Relaxed point defects in Hg3CuBr7 (R-3)

Each is one defect in a periodic cell, named by the atoms that it adds and removes. Nearby atoms may have rearranged, and its site needn't be the most stable one. Unless it was free, the lattice is the bulk crystal's, which may come from another functional.

One Hg vacancy (Br42Cu6Hg17, net moment 2 μB), relaxed in r2SCAN+rVV10:
65
Lattice="-5.339 -9.2473 0 -5.339 9.2473 0 0 -18.4947 -18.7725" pbc="T T T"
Hg -4.361 -24.11 -18.724
Hg -3.052 -15.876 -18.689
Hg -6.184 -13.234 -18.664
Br -6.852 -23.566 -17.322
Br -6.25 -19.637 -17.277
Br -3.257 -22.061 -17.22
Cu -5.455 -9.245 -17.162
Br -9.074 -16.967 -17.107
Br -5.466 -15.5 -17.061
Br -4.738 -11.517 -17.132
Br -2.428 -18.26 -17.006
Cu -5.373 -15.424 -14.67
Br -3.063 -15.925 -14.169
Br -6.167 -13.212 -14.151
Br -6.893 -17.245 -14.143
Br -9.947 -14.544 -14.074
Br -2.301 -11.955 -14.061
Br -5.384 -9.296 -14.097
Br -3.906 -19.899 -14.017
Hg -3.799 -7.492 -12.562
Hg -6.129 -19.339 -12.451
Hg -1.609 -14.167 -12.534
Hg -8.37 -12.838 -12.462
Hg -4.603 -11.524 -12.534
Hg -7.689 -8.822 -12.516
Br -6.115 -7.054 -10.954
Br -7.678 -15.003 -10.866
Br -3.806 -13.632 -10.877
Br -6.859 -11.022 -10.929
Br -3.071 -9.685 -10.943
Br -4.553 -17.642 -10.85
Br -5.36 -3.107 -10.82
Cu -5.352 -15.415 -10.468
Cu -5.329 -3.054 -8.281
Br -5.32 -15.365 -7.95
Br -6.868 -4.845 -7.898
Br -3.001 -3.48 -7.91
Br -6.107 -0.821 -7.92
Br -4.539 -11.416 -7.84
Br -7.601 -8.765 -7.837
Br -3.811 -7.46 -7.83
Hg -6.864 -10.985 -6.268
Hg -2.304 -5.643 -6.293
Hg -4.545 0.869 -6.306
Hg -2.977 -9.646 -6.245
Hg -6.072 -6.955 -6.223
Hg -9.049 -4.293 -6.24
Br -5.306 -9.213 -4.679
Br -8.379 -6.511 -4.708
Br -0.715 -3.928 -4.72
Br -6.764 1.425 -4.734
Br -4.518 -5.259 -4.63
Br -7.589 -2.529 -4.61
Br -3.738 -1.217 -4.624
Cu -5.267 -3.016 -4.178
Cu -5.24 -9.312 -1.651
Br -5.974 -7.064 -1.684
Br -5.258 -3.106 -1.736
Br -8.283 -0.102 -1.688
Br -9.106 -4.167 -1.563
Br -1.57 -1.674 -1.616
Br -7.492 3.689 -1.564
Br -4.421 1.082 -1.477
Hg -7.734 -2.41 -0.212
Hg -3.97 -1.251 -0.053
